Relaxed point defects in SbYSe3 (Pnma)

Each is one defect in a periodic cell, named by the atoms that it adds and removes. Nearby atoms may have rearranged, and its site needn't be the most stable one. Unless it was free, the lattice is the bulk crystal's, which may come from another functional.

One Se vacancy (Sb12Se35Y12, charge +2), loosely relaxed in r2SCAN+rVV10:
59
Lattice="0 0 11.4306 11.5694 0 0 0 11.7751 0" pbc="T T T"
Y 2.057 2.955 0.014
Y 2.061 10.79 0
Se 7.292 2.851 0.72
Se 7.337 6.856 0.684
Se 7.291 10.873 0.721
Se 11.028 2.944 1.424
Se 11.133 6.862 1.363
Se 11.031 10.792 1.425
Sb 5.602 0.979 1.845
Se 2.607 0.979 2.097
Se 2.631 4.901 2.075
Se 2.624 8.844 2.071
Sb 6.212 4.874 2.417
Sb 6.208 8.846 2.409
Sb 0.388 4.91 3.374
Sb 0.381 8.8 3.366
Sb 0.361 0.964 3.506
Se 8.424 4.813 3.771
Se 8.423 8.915 3.759
Se 5.453 2.865 4.308
Se 5.447 10.869 4.305
Se 5.411 6.868 4.36
Se 1.482 2.927 5.101
Se 1.506 6.867 5.068
Se 1.484 10.802 5.1
Y 3.666 0.985 5.694
Y 3.686 4.895 5.659
Y 3.689 8.848 5.667
Y 7.993 6.867 5.811
Se 9.943 0.978 6.014
Y 7.922 3.028 5.998
Y 7.913 10.706 5.98
Se 10.177 4.924 6.328
Se 10.17 8.821 6.328
Se 6.216 0.979 7.147
Se 6.223 4.938 7.171
Se 6.226 8.804 7.174
Se 3.219 2.953 7.782
Se 3.192 6.87 7.763
Se 3.221 10.797 7.79
Sb 11.232 2.977 7.992
Sb 11.229 6.873 7.994
Sb 11.217 10.771 7.995
Sb 5.454 3.009 9.108
Sb 5.463 10.731 9.109
Se 8.931 2.934 9.243
Sb 5.358 6.87 9.213
Se 8.96 6.866 9.28
Se 8.924 10.798 9.255
Se 0.474 0.985 9.988
Se 0.452 4.867 9.96
Se 0.44 8.876 9.963
Se 4.246 0.992 10.79
Se 4.297 4.902 10.841
Se 4.298 8.849 10.841
Y 9.457 0.979 11.348
Y 9.431 4.915 11.376
Y 2.156 6.874 11.411
Y 9.423 8.812 11.382

One Se vacancy (Sb12Se35Y12, charge -2), relaxed in r2SCAN+rVV10:
59
Lattice="0 0 11.4306 11.5694 0 0 0 11.7751 0" pbc="T T T"
Y 9.453 0.824 0.13
Y 9.382 8.733 0.062
Y 9.366 4.864 0.199
Se 7.259 6.754 0.629
Se 7.311 10.55 0.563
Sb 6.903 2.033 1.426
Se 11.135 2.898 1.424
Se 11.139 6.825 1.404
Se 11.153 10.702 1.441
Se 2.617 4.893 2.006
Se 2.622 8.771 2.022
Se 2.599 0.966 2.071
Sb 6.153 4.669 2.277
Sb 6.112 8.919 2.317
Sb 0.333 0.985 3.373
Sb 0.438 4.889 3.412
Sb 0.435 8.804 3.43
Se 8.407 1.179 3.456
Se 8.372 4.964 3.649
Se 8.366 8.825 3.634
Se 5.284 10.791 4.247
Se 5.245 3.036 4.431
Se 5.267 6.909 4.443
Se 1.444 2.919 5.12
Se 1.502 6.829 5.125
Se 1.495 10.739 5.083
Y 3.671 0.992 5.586
Y 7.863 2.96 5.625
Y 7.823 10.834 5.57
Y 7.849 6.887 5.735
Y 3.681 4.945 5.786
Y 3.728 8.86 5.764
Se 9.979 0.959 6.332
Se 10.019 4.867 6.386
Se 10.054 8.815 6.351
Se 6.23 0.987 7.074
Se 6.261 4.916 7.221
Se 6.301 8.88 7.194
Se 3.136 2.916 7.809
Se 3.211 10.843 7.798
Se 3.199 6.889 7.918
Sb 11.159 6.889 8.047
Sb 11.149 10.813 8.004
Sb 10.977 2.973 8.123
Sb 5.383 2.897 9.073
Sb 5.45 10.796 9.135
Sb 5.494 6.86 9.17
Se 8.964 6.791 9.419
Se 8.978 10.746 9.406
Se 8.813 2.879 9.615
Se 0.454 0.935 10.033
Se 0.392 4.857 10.049
Se 0.435 8.814 10.001
Se 4.314 0.975 10.832
Se 4.369 4.863 10.826
Se 4.316 8.86 10.833
Y 2.15 6.845 11.312
Y 2.138 2.9 11.372
Y 2.154 10.781 11.405

One Se vacancy (Sb12Se35Y12, charge +1, atomic moments summing to 0.5 μB), relaxed in r2SCAN+rVV10:
59
Lattice="0 0 11.4306 11.5694 0 0 0 11.7751 0" pbc="T T T"
Y 2.1 2.934 0.023
Y 2.099 10.809 0.019
Se 7.325 2.925 0.635
Se 7.326 10.792 0.641
Se 7.32 6.856 0.688
Se 11.096 6.86 1.346
Se 11.051 2.928 1.397
Se 11.051 10.798 1.395
Se 2.64 0.979 2.121
Se 2.611 4.909 2.082
Se 2.608 8.83 2.079
Sb 6.296 0.999 2.388
Sb 6.218 4.892 2.38
Sb 6.217 8.873 2.373
Sb 0.368 0.969 3.379
Sb 0.365 4.9 3.374
Sb 0.363 8.811 3.371
Se 8.406 4.802 3.783
Se 8.405 8.929 3.778
Se 5.38 6.864 4.32
Se 5.457 2.898 4.37
Se 5.449 10.829 4.366
Se 1.456 2.939 5.07
Se 1.476 6.864 5.072
Se 1.459 10.783 5.063
Y 3.629 0.982 5.625
Y 3.655 4.907 5.648
Y 3.655 8.828 5.65
Y 7.948 6.865 5.804
Se 9.939 0.97 6.047
Y 7.926 3.032 6.068
Y 7.916 10.697 6.057
Se 10.17 4.933 6.327
Se 10.167 8.809 6.325
Se 6.175 0.976 7.14
Se 6.197 4.956 7.173
Se 6.197 8.776 7.173
Se 3.169 2.948 7.727
Se 3.165 10.794 7.726
Se 3.181 6.866 7.753
Sb 11.253 2.974 7.973
Sb 11.221 6.887 8.009
Sb 11.233 10.8 7.96
Sb 5.341 10.809 9.146
Sb 5.344 2.943 9.153
Se 8.94 2.938 9.2
Sb 5.373 6.875 9.162
Se 8.932 10.789 9.206
Se 8.944 6.865 9.28
Se 0.463 0.984 9.986
Se 0.451 4.856 9.958
Se 0.442 8.888 9.96
Se 4.282 0.987 10.83
Se 4.266 4.898 10.831
Se 4.264 8.845 10.828
Y 9.432 0.976 11.306
Y 9.419 4.898 11.361
Y 2.127 6.873 11.407
Y 9.418 8.825 11.366

One Se vacancy (Sb12Se35Y12, charge -1, atomic moments summing to 0.5 μB), relaxed in r2SCAN+rVV10:
59
Lattice="0 0 11.4306 11.5694 0 0 0 11.7751 0" pbc="T T T"
Y 9.495 0.791 0.075
Y 9.463 4.929 0.133
Y 9.374 8.738 0.06
Se 7.272 6.711 0.633
Se 7.31 10.58 0.566
Sb 6.979 2.093 1.416
Se 11.102 2.898 1.418
Se 11.161 6.849 1.406
Se 11.16 10.696 1.434
Se 2.605 4.886 2.013
Se 2.637 8.776 2.029
Se 2.579 0.977 2.082
Sb 6.123 8.933 2.314
Sb 6.022 4.735 2.374
Sb 0.32 0.981 3.382
Se 8.337 1.149 3.445
Sb 0.427 4.887 3.426
Sb 0.444 8.809 3.429
Se 8.33 4.924 3.619
Se 8.372 8.826 3.635
Se 5.274 10.772 4.255
Se 5.228 3.014 4.416
Se 5.273 6.889 4.429
Se 1.432 2.913 5.132
Se 1.5 6.824 5.125
Se 1.48 10.753 5.098
Y 3.649 0.973 5.603
Y 7.854 2.951 5.645
Y 7.809 10.811 5.602
Y 7.864 6.873 5.725
Y 3.665 4.931 5.807
Y 3.711 8.853 5.766
Se 9.955 0.959 6.324
Se 10.057 8.814 6.341
Se 10.011 4.861 6.379
Se 6.214 0.985 7.07
Se 6.261 4.911 7.206
Se 6.291 8.862 7.185
Se 3.137 2.901 7.824
Se 3.209 10.84 7.829
Se 3.198 6.889 7.921
Sb 11.17 6.911 8.028
Sb 11.163 10.801 7.995
Sb 10.97 2.97 8.123
Sb 5.394 2.912 9.068
Sb 5.465 10.791 9.139
Sb 5.493 6.857 9.176
Se 8.967 6.808 9.392
Se 8.977 10.732 9.379
Se 8.8 2.891 9.618
Se 0.484 0.928 10.013
Se 0.427 4.861 10.014
Se 0.435 8.821 9.996
Se 4.364 4.863 10.829
Se 4.329 8.855 10.832
Se 4.398 1.007 10.906
Y 2.161 6.854 11.312
Y 2.138 2.905 11.378
Y 2.169 10.782 11.412

One Y vacancy (Sb12Se36Y11, charge -3), loosely relaxed in r2SCAN+rVV10:
59
Lattice="0 0 11.4306 11.5694 0 0 0 11.7751 0" pbc="T T T"
Y 9.424 8.831 0.074
Y 9.376 0.952 0.237
Y 9.38 4.92 0.232
Se 7.207 6.924 0.543
Se 7.198 10.715 0.526
Se 7.188 2.936 0.63
Se 11.198 2.942 1.392
Se 11.158 6.878 1.461
Se 11.167 10.778 1.461
Se 2.623 1.017 2.024
Se 2.617 4.878 2.031
Se 2.601 8.834 2.127
Sb 6.142 8.83 2.17
Sb 6.163 1.041 2.42
Sb 6.164 4.845 2.418
Sb 0.408 0.994 3.388
Sb 0.399 4.889 3.392
Sb 0.355 8.833 3.436
Se 8.491 0.945 3.453
Se 8.488 4.93 3.459
Se 8.349 8.815 3.579
Se 5.324 6.83 4.316
Se 5.324 10.835 4.318
Se 5.417 2.94 4.374
Se 1.489 2.941 5.12
Se 1.498 6.851 5.085
Se 1.491 10.809 5.088
Y 7.939 6.793 5.621
Y 3.653 8.838 5.631
Y 7.938 10.858 5.615
Y 3.659 0.996 5.7
Y 3.661 4.898 5.702
Se 10.069 0.909 6.42
Se 10.082 4.984 6.414
Se 10.011 8.836 6.357
Se 6.271 8.828 7.018
Se 6.233 0.953 7.143
Se 6.233 4.933 7.141
Se 3.172 6.904 7.744
Se 3.166 10.772 7.746
Se 3.214 2.947 7.804
Sb 10.983 2.946 8.024
Sb 11.175 6.819 8.034
Sb 11.171 10.852 8.031
Sb 5.552 2.946 8.981
Sb 5.445 6.816 8.996
Sb 5.443 10.852 8.987
Se 8.896 2.939 9.547
Se 8.994 6.852 9.464
Se 8.99 10.811 9.461
Se 0.422 0.972 10.064
Se 0.421 4.922 10.058
Se 0.479 8.833 10.137
Se 4.319 0.96 10.753
Se 4.317 4.938 10.761
Se 4.233 8.832 10.812
Y 2.199 2.95 11.265
Y 2.171 6.895 11.399
Y 2.175 10.772 11.391

One Sb vacancy (Sb11Se36Y12, charge -3), relaxed in r2SCAN+rVV10:
59
Lattice="0 0 11.4306 11.5694 0 0 0 11.7751 0" pbc="T T T"
Y 9.361 4.909 0.066
Y 9.36 8.824 0.07
Y 9.233 0.981 0.373
Se 7.252 3.068 0.579
Se 7.248 6.86 0.604
Se 7.252 10.665 0.582
Se 11.138 2.965 1.442
Se 11.116 6.866 1.417
Se 11.137 10.771 1.44
Se 2.617 4.93 2.039
Se 2.619 8.817 2.042
Se 2.555 0.985 2.093
Sb 6.127 4.77 2.271
Sb 6.128 8.963 2.272
Sb 0.214 0.988 3.395
Sb 0.413 4.91 3.424
Sb 0.414 8.838 3.429
Se 8.539 0.975 3.516
Se 8.373 4.94 3.602
Se 8.376 8.785 3.601
Se 5.324 2.97 4.267
Se 5.326 10.771 4.258
Se 5.313 6.868 4.373
Se 1.487 2.961 5.086
Se 1.526 6.865 5.107
Se 1.49 10.769 5.087
Y 3.692 0.987 5.508
Y 7.931 2.888 5.521
Y 7.929 10.84 5.52
Y 3.725 4.896 5.695
Y 7.903 6.863 5.725
Y 3.725 8.847 5.692
Se 10.111 0.984 6.394
Se 10.065 4.89 6.361
Se 10.067 8.856 6.361
Se 6.275 0.976 7.017
Se 6.297 4.889 7.155
Se 6.299 8.845 7.155
Se 3.211 2.902 7.738
Se 3.209 10.847 7.728
Se 3.222 6.872 7.808
Sb 11.18 6.871 8.024
Sb 11.158 2.887 8.108
Sb 11.152 10.852 8.101
Sb 5.43 2.912 9.094
Sb 5.49 6.872 9.079
Sb 5.425 10.827 9.084
Se 8.969 6.869 9.374
Se 8.967 2.887 9.482
Se 8.965 10.848 9.485
Se 0.379 0.986 10.137
Se 0.451 4.908 10.051
Se 0.447 8.839 10.052
Se 4.304 4.879 10.774
Se 4.297 8.864 10.771
Se 4.346 0.982 10.85
Y 2.168 2.926 11.414
Y 2.133 6.876 11.353
Y 2.167 10.819 11.422

One interstitial Se atom (Sb12Se37Y12, charge -2), relaxed in r2SCAN+rVV10:
61
Lattice="0 0 11.4306 11.5694 0 0 0 11.7751 0" pbc="T T T"
Y 1.966 2.939 0.049
Se 7.257 2.948 0.657
Se 7.25 6.87 0.682
Se 11.201 6.646 0.846
Se 7.335 10.782 0.776
Se 11.076 10.914 0.751
Se 10.943 2.993 1.248
Se 2.432 8.882 1.812
Se 2.389 0.804 1.99
Se 2.638 4.95 1.966
Sb 6.15 0.964 2.397
Sb 6.111 4.919 2.398
Sb 5.927 8.854 2.363
Se 9.895 7.909 2.53
Sb 0.069 0.222 3.11
Sb 0.542 4.85 3.505
Sb 0.491 9.192 3.626
Se 8.311 1.006 3.797
Se 8.284 4.941 3.773
Se 8.009 8.988 3.956
Se 5.325 2.969 4.383
Se 5.261 6.895 4.411
Se 5.267 10.825 4.433
Se 1.56 3.008 5.078
Se 1.59 6.681 5.312
Se 1.707 10.897 5.548
Y 3.691 1.047 5.837
Y 7.935 2.983 5.861
Y 3.633 4.894 5.855
Y 7.894 6.888 5.912
Y 3.643 8.86 5.961
Y 7.928 10.903 6.02
Se 10.166 1.023 6.207
Se 10.108 4.963 6.193
Se 10.139 8.895 6.194
Se 6.246 1.051 7.224
Se 6.237 4.935 7.196
Se 6.234 8.89 7.265
Sb 11.328 2.964 7.841
Sb 11.252 6.852 7.832
Se 3.197 2.96 7.918
Sb 11.233 10.825 7.873
Se 3.272 6.884 8.028
Se 3.357 10.866 8.085
Se 8.948 2.977 9.054
Se 8.899 6.879 9.099
Se 8.874 10.811 9.127
Sb 5.422 2.949 9.269
Sb 5.591 6.856 9.254
Sb 5.623 10.813 9.349
Se 0.47 1.105 9.772
Se 0.496 4.908 9.812
Se 0.508 8.848 9.768
Se 4.349 4.916 10.869
Se 4.44 8.869 10.902
Se 4.32 1.097 10.962
Y 2.237 6.899 11.128
Y 2.204 10.833 11.09
Y 9.399 1.084 11.169
Y 9.369 4.856 11.193
Y 9.478 8.78 11.242

One interstitial Se atom (Sb12Se37Y12, charge -1, atomic moments summing to 0.6 μB), loosely relaxed in r2SCAN+rVV10:
61
Lattice="0 0 11.4306 11.5694 0 0 0 11.7751 0" pbc="T T T"
Y 2.039 2.937 0.017
Se 7.264 2.936 0.665
Se 7.262 6.866 0.669
Se 11.205 6.584 0.845
Se 7.333 10.779 0.765
Se 11.095 10.887 0.909
Se 11.003 2.937 1.34
Se 2.426 8.829 1.873
Se 2.482 0.861 2.009
Se 2.631 4.951 1.967
Sb 6.167 0.971 2.408
Sb 6.127 4.915 2.411
Sb 5.969 8.851 2.383
Se 9.9 7.78 2.548
Sb 0.189 0.461 3.188
Sb 0.474 4.824 3.403
Sb 0.415 9.182 3.562
Se 8.344 0.995 3.787
Se 8.308 4.917 3.776
Se 8.046 8.977 3.971
Se 5.313 2.987 4.38
Se 5.268 6.905 4.411
Se 5.289 10.83 4.431
Se 1.526 3.053 5.048
Se 1.528 6.899 5.118
Se 1.694 10.98 5.45
Y 3.7 1.068 5.819
Y 3.578 4.961 5.776
Y 7.935 2.97 5.858
Y 7.903 6.871 5.924
Y 3.635 8.903 5.906
Y 7.929 10.9 6.025
Se 10.172 1.008 6.216
Se 10.128 4.94 6.208
Se 10.149 8.885 6.223
Se 6.232 1.047 7.221
Se 6.184 4.931 7.169
Se 6.213 8.879 7.253
Sb 11.239 6.856 7.842
Sb 11.317 2.947 7.868
Se 3.19 2.993 7.866
Sb 11.255 10.828 7.9
Se 3.233 6.899 7.959
Se 3.322 10.868 8.042
Se 8.957 2.934 9.094
Se 8.913 6.871 9.118
Sb 5.412 2.952 9.228
Sb 5.539 6.845 9.215
Se 8.916 10.785 9.166
Sb 5.588 10.8 9.318
Se 0.45 1.076 9.842
Se 0.478 4.876 9.842
Se 0.486 8.845 9.819
Se 4.336 1.078 10.934
Se 4.35 4.906 10.863
Se 4.416 8.867 10.909
Y 2.243 6.884 11.132
Y 9.394 1.025 11.23
Y 9.344 4.825 11.204
Y 2.192 10.825 11.153
Y 9.481 8.769 11.286

One interstitial Y atom (Sb12Se36Y13, charge +3), relaxed in r2SCAN+rVV10:
61
Lattice="0 0 11.4306 11.5694 0 0 0 11.7751 0" pbc="T T T"
Se 7.269 2.964 0.62
Se 7.265 6.846 0.611
Se 7.311 10.777 0.707
Se 11.118 2.928 1.37
Se 11.107 6.88 1.382
Se 11.021 10.789 1.361
Y 4.611 10.782 1.638
Se 2.533 0.963 1.965
Se 2.626 4.91 2.026
Se 2.538 8.843 1.977
Sb 6.4 1.308 2.457
Sb 6.102 4.903 2.452
Sb 6.41 8.489 2.463
Sb 0.364 4.905 3.305
Sb 0.323 0.961 3.379
Sb 0.326 8.855 3.391
Se 8.363 4.904 3.719
Se 8.511 1.013 3.789
Se 8.514 8.789 3.802
Se 5.388 2.976 4.387
Se 5.396 6.836 4.405
Se 5.281 10.8 4.393
Se 1.479 2.919 5.035
Se 1.478 6.892 5.038
Se 1.456 10.793 5.049
Y 3.585 0.987 5.727
Y 3.52 4.913 5.742
Y 3.592 8.84 5.734
Y 7.999 2.961 5.882
Y 8.003 6.85 5.895
Y 7.94 10.793 5.868
Se 10.148 0.977 6.319
Se 10.147 4.911 6.275
Se 10.148 8.849 6.325
Se 6.199 1.002 7.105
Se 6.209 8.82 7.115
Se 6.144 4.907 7.15
Se 3.158 2.945 7.837
Se 3.157 6.884 7.836
Se 3.154 10.806 7.804
Sb 11.2 2.98 7.984
Sb 11.211 6.842 7.984
Sb 11.18 10.804 7.956
Sb 5.439 2.993 9.083
Sb 5.431 6.835 9.091
Sb 5.435 10.807 9.057
Se 8.913 2.982 9.269
Se 8.92 6.826 9.264
Se 8.92 10.793 9.263
Se 0.377 1.075 9.948
Se 0.386 8.747 9.943
Se 0.456 4.911 9.967
Se 4.241 0.896 10.809
Se 4.351 4.917 10.813
Se 4.234 8.94 10.803
Y 1.861 10.804 11.095
Y 9.396 0.98 11.346
Y 2.147 2.975 11.328
Y 2.134 6.85 11.339
Y 9.403 8.82 11.337
Y 9.495 4.904 11.414

One interstitial Y atom (Sb12Se36Y13, charge +2, atomic moments summing to 0.6 μB), relaxed in r2SCAN+rVV10:
61
Lattice="0 0 11.4306 11.5694 0 0 0 11.7751 0" pbc="T T T"
Se 7.414 6.947 0.301
Se 7.294 3.011 0.626
Se 7.336 10.844 0.707
Se 11.124 2.948 1.336
Se 11.111 6.89 1.357
Se 11.029 10.805 1.353
Y 4.697 10.707 1.684
Se 2.557 0.946 1.947
Se 2.512 8.848 1.941
Se 2.609 4.907 1.974
Sb 6.386 1.372 2.406
Sb 6.324 8.138 2.373
Sb 5.957 5.108 2.634
Sb 0.365 4.899 3.279
Sb 0.352 0.957 3.359
Sb 0.298 8.844 3.367
Se 8.482 1.04 3.768
Se 8.285 4.952 3.757
Se 8.385 8.69 3.767
Se 5.347 2.967 4.434
Se 5.244 10.791 4.426
Se 5.298 6.79 4.729
Se 1.5 2.933 5.034
Se 1.493 6.892 5.01
Se 1.462 10.802 5.034
Y 3.592 0.983 5.761
Y 3.567 8.848 5.806
Y 7.896 10.772 5.786
Y 7.973 2.959 5.878
Y 3.5 4.89 5.9
Y 8.017 6.851 5.984
Se 10.169 4.888 6.234
Se 10.134 0.982 6.284
Se 10.145 8.884 6.255
Se 6.207 0.988 7.128
Se 6.154 4.856 7.246
Se 6.208 8.84 7.16
Sb 11.201 2.949 7.943
Sb 11.307 6.833 7.885
Se 3.125 6.892 7.934
Se 3.164 10.82 7.86
Sb 11.175 10.806 7.916
Se 3.17 2.897 7.951
Se 9.013 6.856 9.137
Sb 5.477 10.811 9.09
Sb 5.499 2.968 9.151
Se 8.918 2.987 9.238
Sb 5.441 6.835 9.157
Se 8.923 10.823 9.229
Se 0.459 4.921 9.915
Se 0.407 8.769 9.895
Se 0.359 1.063 9.953
Se 4.263 8.923 10.818
Se 4.255 0.862 10.857
Se 4.384 4.919 10.858
Y 1.892 10.808 11.099
Y 9.348 1.008 11.345
Y 2.158 2.962 11.274
Y 9.497 4.941 11.347
Y 2.133 6.855 11.284
Y 9.428 8.868 11.272

One interstitial Sb atom (Sb13Se36Y12, charge +5), relaxed in r2SCAN+rVV10:
61
Lattice="0 0 11.4306 11.5694 0 0 0 11.7751 0" pbc="T T T"
Se 7.341 6.859 0.588
Se 7.234 2.975 0.651
Se 11.234 11.198 0.67
Se 7.564 10.699 0.813
Se 11.07 2.969 1.348
Se 11.09 6.945 1.306
Se 2.652 8.894 1.91
Se 2.702 0.941 1.954
Se 2.565 4.932 2.08
Sb 6.348 4.997 2.253
Sb 5.728 1.109 2.384
Sb 5.63 8.757 2.475
Sb 9.275 10.669 2.76
Sb 0.176 4.936 3.107
Sb 0.564 1.071 3.406
Sb 0.584 8.8 3.47
Se 8.137 1.061 3.665
Se 8.437 4.913 3.808
Se 8.029 8.647 3.783
Se 5.38 2.885 4.35
Se 5.291 10.784 4.348
Se 5.353 6.914 4.404
Se 1.465 2.871 5.061
Se 1.485 6.983 5.076
Se 1.511 10.803 5.135
Y 3.579 4.895 5.621
Y 3.608 0.982 5.824
Y 7.983 2.95 5.921
Y 3.616 8.844 5.883
Y 8.005 6.793 6.044
Y 7.868 10.774 5.988
Se 10.12 0.95 6.179
Se 10.277 4.788 6.244
Se 10.139 8.86 6.18
Se 6.161 4.872 7.032
Se 6.196 0.97 7.154
Se 6.211 8.809 7.192
Se 3.127 2.979 7.825
Se 3.173 6.789 7.824
Sb 11.182 10.75 7.767
Sb 11.169 2.96 7.924
Sb 11.399 6.836 8.01
Se 3.225 10.809 7.983
Sb 5.377 3.003 9.127
Se 8.843 3.02 9.103
Se 8.968 6.821 9.051
Sb 5.585 10.786 9.085
Se 8.872 10.81 9.058
Sb 5.42 6.786 9.177
Se 0.554 8.797 9.827
Se 0.433 4.88 9.935
Se 0.422 0.834 10.129
Se 4.442 1.022 10.813
Se 4.466 8.757 10.82
Se 4.325 4.897 10.872
Y 9.485 8.785 11.012
Y 9.172 1.106 11.104
Y 2.44 10.759 11.083
Y 9.377 4.938 11.278
Y 2.151 6.846 11.338
Y 2.171 2.975 11.409

One interstitial Sb atom (Sb13Se36Y12, charge +3), relaxed in r2SCAN+rVV10:
61
Lattice="0 0 11.4306 11.5694 0 0 0 11.7751 0" pbc="T T T"
Y 2.148 2.988 0.046
Y 2.149 10.821 0.047
Y 9.427 1.008 0.052
Y 9.41 4.884 0.065
Y 9.411 8.913 0.072
Se 7.242 2.957 0.568
Se 7.287 6.899 0.598
Se 7.238 10.846 0.575
Sb 1.892 6.907 1.224
Se 11.117 2.983 1.466
Se 11.121 10.815 1.462
Se 10.915 6.903 1.744
Se 2.635 1.021 2.139
Sb 6.145 4.924 2.227
Sb 6.142 8.896 2.234
Sb 6.186 1.02 2.293
Se 2.564 4.775 2.49
Se 2.568 9.032 2.493
Sb 0.332 1.013 3.375
Se 8.428 1.015 3.61
Se 8.382 4.876 3.569
Se 8.382 8.914 3.57
Sb 0.128 4.793 3.773
Sb 0.138 9.012 3.775
Se 5.31 6.905 4.165
Se 5.374 2.965 4.285
Se 5.382 10.842 4.279
Se 1.402 2.907 5.188
Se 1.371 6.906 5.192
Se 1.411 10.901 5.2
Y 3.633 4.876 5.467
Y 7.885 6.896 5.528
Y 3.635 8.946 5.472
Y 3.713 1.019 5.697
Y 7.947 2.912 5.737
Y 7.949 10.883 5.732
Se 10.063 4.959 6.347
Se 10.067 8.846 6.343
Se 10.111 1.01 6.377
Se 6.285 4.925 7.015
Se 6.289 8.875 7.013
Se 6.262 1.01 7.109
Se 3.605 6.911 7.398
Se 3.186 3.027 7.703
Se 3.189 10.791 7.708
Sb 11.073 6.909 7.901
Sb 11.224 2.935 8.126
Sb 11.216 10.874 8.131
Sb 5.947 6.903 8.833
Sb 5.34 2.988 9.142
Sb 5.345 10.822 9.143
Se 8.957 2.97 9.372
Se 8.954 6.901 9.407
Se 8.948 10.823 9.378
Y 2.405 6.908 9.732
Se 0.471 1.017 10.052
Se 0.437 4.902 10.099
Se 0.433 8.902 10.101
Se 4.284 1.018 10.78
Se 4.232 4.91 10.775
Se 4.227 8.902 10.781

One interstitial Sb atom (Sb13Se36Y12, charge +2, atomic moments summing to 0.5 μB), relaxed in r2SCAN+rVV10:
61
Lattice="0 0 11.4306 11.5694 0 0 0 11.7751 0" pbc="T T T"
Y 2.155 2.993 0.049
Y 9.427 1.008 0.053
Y 9.411 4.893 0.103
Y 9.405 8.893 0.098
Y 2.161 10.815 0.057
Se 7.239 2.961 0.568
Se 7.256 6.892 0.59
Se 7.233 10.838 0.579
Sb 1.948 6.921 1.241
Se 11.125 2.97 1.462
Se 11.122 10.826 1.454
Se 10.9 6.898 1.755
Se 2.634 1.022 2.139
Sb 6.114 4.927 2.231
Sb 6.092 8.871 2.231
Sb 6.184 1.015 2.286
Se 2.587 4.779 2.488
Se 2.605 9.045 2.5
Sb 0.333 1.016 3.386
Se 8.428 1.014 3.597
Se 8.365 4.883 3.564
Se 8.352 8.914 3.55
Sb 0.118 4.803 3.784
Sb 0.085 9.046 3.774
Se 5.314 6.901 4.185
Se 5.37 2.965 4.283
Se 5.377 10.841 4.271
Se 1.409 2.9 5.187
Se 1.376 6.904 5.188
Se 1.413 10.914 5.191
Y 3.622 4.876 5.477
Y 7.9 6.905 5.541
Y 3.626 8.943 5.47
Y 3.71 1.02 5.684
Y 7.947 2.917 5.728
Y 7.95 10.878 5.714
Se 10.078 4.959 6.342
Se 10.077 8.865 6.298
Se 10.107 1.012 6.381
Se 6.296 4.932 7.02
Se 6.3 8.872 7.016
Se 6.271 1.008 7.075
Se 3.6 6.913 7.409
Se 3.198 3.016 7.702
Se 3.196 10.796 7.695
Sb 11.125 6.922 7.898
Sb 11.224 2.942 8.132
Sb 11.21 10.868 8.126
Sb 5.936 6.906 8.87
Sb 5.358 2.993 9.136
Sb 5.347 10.81 9.137
Se 8.96 2.974 9.381
Se 8.984 6.891 9.427
Se 8.95 10.813 9.388
Y 2.354 6.892 9.718
Se 0.475 1.009 10.05
Se 0.424 4.876 10.127
Se 0.429 8.918 10.12
Se 4.241 4.909 10.749
Se 4.234 8.894 10.744
Se 4.279 1.017 10.773

Se in place of one Y atom (Sb12Se37Y11, charge +1), loosely relaxed in r2SCAN+rVV10:
60
Lattice="0 0 11.4306 11.5694 0 0 0 11.7751 0" pbc="T T T"
Y 9.5 0.988 0.02
Y 9.509 4.894 0.009
Y 9.555 8.827 0.036
Se 7.183 2.928 0.628
Se 7.333 6.786 0.705
Se 7.328 10.837 0.716
Se 11.124 2.946 1.438
Se 11.124 6.843 1.493
Se 11.124 10.809 1.501
Sb 5.873 0.914 1.969
Se 2.632 1.003 2.041
Se 2.632 4.878 2.041
Sb 5.919 4.983 2.044
Se 2.647 8.829 2.084
Sb 6.071 8.843 2.52
Sb 0.42 8.804 3.414
Sb 0.444 0.967 3.458
Sb 0.446 4.871 3.454
Se 8.17 1.023 3.569
Se 8.195 4.841 3.587
Se 8.381 8.814 3.711
Se 5.066 2.934 4.259
Se 5.336 6.856 4.372
Se 5.319 10.794 4.361
Se 7.437 2.901 4.902
Se 1.589 2.944 5.132
Se 1.522 6.859 5.127
Se 1.517 10.797 5.121
Y 3.655 8.829 5.746
Y 7.933 6.853 5.845
Y 7.929 10.792 5.823
Y 3.627 0.93 5.901
Y 3.633 4.962 5.915
Se 10.101 0.9 6.339
Se 10.111 4.997 6.336
Se 10.087 8.835 6.35
Se 6.238 0.973 7.132
Se 6.251 8.835 7.148
Se 6.233 4.914 7.17
Se 3.24 2.944 7.949
Sb 11.025 2.951 7.928
Se 3.189 6.926 7.92
Se 3.182 10.742 7.902
Sb 11.208 6.85 7.991
Sb 11.193 10.825 7.994
Sb 5.648 2.928 9
Sb 5.462 10.764 9.14
Sb 5.466 6.849 9.165
Se 8.907 2.942 9.415
Se 8.992 6.877 9.394
Se 8.984 10.788 9.404
Se 0.47 0.979 9.996
Se 0.479 4.912 9.987
Se 0.504 8.832 10.092
Se 4.351 0.957 10.832
Se 4.343 4.943 10.833
Se 4.394 8.852 10.893
Y 2.137 2.945 11.294
Y 2.149 6.886 11.393
Y 2.152 10.778 11.385
